Relaxed surfaces of InSiLi (P63mc)

Miller indices refer to the conventional cell with roughly a = 4.4 Å, c = 7.2 Å. A slab's termination, or an adsorbate's site, needn't be the most stable one. Unless it was free, the lattice is the bulk crystal's, which may come from another functional.

A (10-10) slab (8 In, 8 Li and 8 Si atoms), relaxed in r2SCAN+rVV10:
24
Lattice="4.3646 0 0 0 7.1768 0 0 0 29.4594" pbc="T T F"
Li 0 1.524 7.406
Si 2.182 2.553 8.359
In 2.182 0.034 8.891
In 0 3.401 9.606
Si 0 6.038 9.604
Li 2.182 5.05 10.975
Li 2.182 1.889 11.068
In 0 7.098 12.134
Si 0 2.629 12.233
Si 2.182 6.216 13.421
In 2.182 3.514 13.529
Li 0 1.658 14.747
Li 0 5.246 14.713
In 2.182 7.102 15.93
Si 2.182 2.628 16.039
Si 0 6.217 17.226
In 0 3.51 17.325
Li 2.182 5.477 18.392
Li 2.182 1.462 18.485
Si 0 2.45 19.855
In 0 6.989 19.854
In 2.182 3.622 20.568
Si 2.182 6.141 21.1
Li 0 5.113 22.053

A (10-10) slab (8 In, 8 Li and 8 Si atoms), relaxed in r2SCAN+rVV10 with the first 8 atoms held:
24
Lattice="4.3646 0 0 0 7.1768 0 0 0 28.1994" pbc="T T F"
In 2.182 3.484 12.21
Si 2.182 6.184 12.21
Li 0 1.635 13.47
Li 0 5.224 13.47
Si 2.182 2.596 14.73
In 2.182 7.072 14.73
In 0 3.484 15.99
Si 0 6.184 15.99
Si 2.182 2.52 7.048
In 2.182 0.021 7.54
In 0 3.314 8.256
Si 0 6.012 8.374
Li 2.182 4.941 9.598
Li 2.182 1.815 9.773
Si 0 2.594 10.947
In 0 7.028 10.874
Li 2.182 1.662 17.291
Li 2.182 5.245 17.358
In 0 7.075 18.474
Si 0 2.65 18.572
In 2.182 3.515 19.839
Si 2.182 6.324 19.913
Li 0 5.081 20.7
Li 0 1.222 20.869

A (0001) slab (4 In, 4 Li and 4 Si atoms), relaxed in r2SCAN+rVV10 with the first 6 atoms held:
12
Lattice="4.3646 0 0 -2.1823 3.7798 0 0 0 26.954" pbc="T T F"
Li 0 0 10.758
Si 0 2.52 11.719
In 2.182 1.26 12.607
Li 0 0 14.347
Si 2.182 1.26 15.308
In 0 2.52 16.196
Li 0 0 7.122
Si 2.182 1.26 8.061
In 0 2.52 8.979
Li 0 0 17.751
Si 0 2.52 19.01
In 2.182 1.26 19.606

A (11-20) slab (10 In, 10 Li and 10 Si atoms), relaxed in r2SCAN+rVV10:
30
Lattice="7.1768 0 0 0 7.5597 0 0 0 23.0692" pbc="T T F"
Si 6.209 2.353 6.982
Si 2.62 5.207 6.982
Li 1.235 0.012 7.148
Li 4.823 7.547 7.148
In 3.675 2.86 7.341
In 0.087 4.7 7.341
Si 2.595 1.266 9.25
Si 6.184 6.294 9.25
In 7.043 1.298 9.306
In 3.455 6.262 9.306
Li 1.816 3.786 9.442
Li 5.404 3.773 9.442
Li 1.601 0.077 11.535
In 3.52 2.505 11.535
Si 6.222 2.485 11.535
Si 2.634 5.075 11.535
In 7.108 5.055 11.535
Li 5.189 7.483 11.535
Li 1.816 3.786 13.628
Li 5.404 3.773 13.628
Si 2.595 1.266 13.819
In 7.043 1.298 13.763
In 3.455 6.262 13.763
Si 6.184 6.294 13.819
In 3.675 2.86 15.729
In 0.087 4.7 15.729
Li 1.235 0.012 15.921
Li 4.823 7.547 15.921
Si 6.209 2.353 16.088
Si 2.62 5.207 16.088

A (21-30) slab (16 In, 16 Li and 16 Si atoms), relaxed in r2SCAN+rVV10:
48
Lattice="7.1768 0 0 0 11.5476 0 0 0 25.7692" pbc="T T F"
Si 2.579 9.011 7.55
Li 1.379 11.325 7.501
Si 6.204 6.264 7.972
In 0.063 8.633 7.989
In 3.677 6.802 8.281
Li 1.195 4.291 8.447
Li 4.773 3.963 8.571
Si 2.637 1.779 8.899
Si 6.179 10.724 9.326
In 0.086 1.564 9.415
In 3.504 10.777 9.357
Li 5.228 8.382 10.142
Li 1.9 8.257 10.158
Si 2.563 5.725 10.474
In 7.01 5.81 10.484
In 3.406 3.26 10.997
Si 6.112 3.305 10.969
Li 5.141 0.685 11.46
Li 1.946 0.801 11.48
In 7.162 9.966 11.803
Si 2.713 9.95 11.921
In 3.512 7.452 12.433
Si 6.211 7.462 12.385
Li 1.557 4.943 12.872
Li 5.145 4.955 12.898
In 7.101 2.446 13.337
Si 2.622 2.436 13.384
Si 6.302 11.496 13.848
In 3.574 11.48 13.967
Li 5.534 9.097 14.289
Li 1.552 9.213 14.309
Si 2.523 6.593 14.8
In 6.994 6.638 14.772
In 3.421 4.088 15.285
Si 6.151 4.173 15.295
Li 1.639 1.516 15.627
Li 5.488 1.641 15.611
In 3.674 8.334 16.354
Si 2.59 10.722 16.443
In 7.093 10.669 16.412
Si 6.226 8.119 16.87
Li 1.185 5.935 17.198
Li 4.783 5.607 17.322
In 0.089 3.096 17.488
In 3.651 1.265 17.78
Si 2.615 3.634 17.798
Si 6.167 0.887 18.219
Li 4.967 10.121 18.269
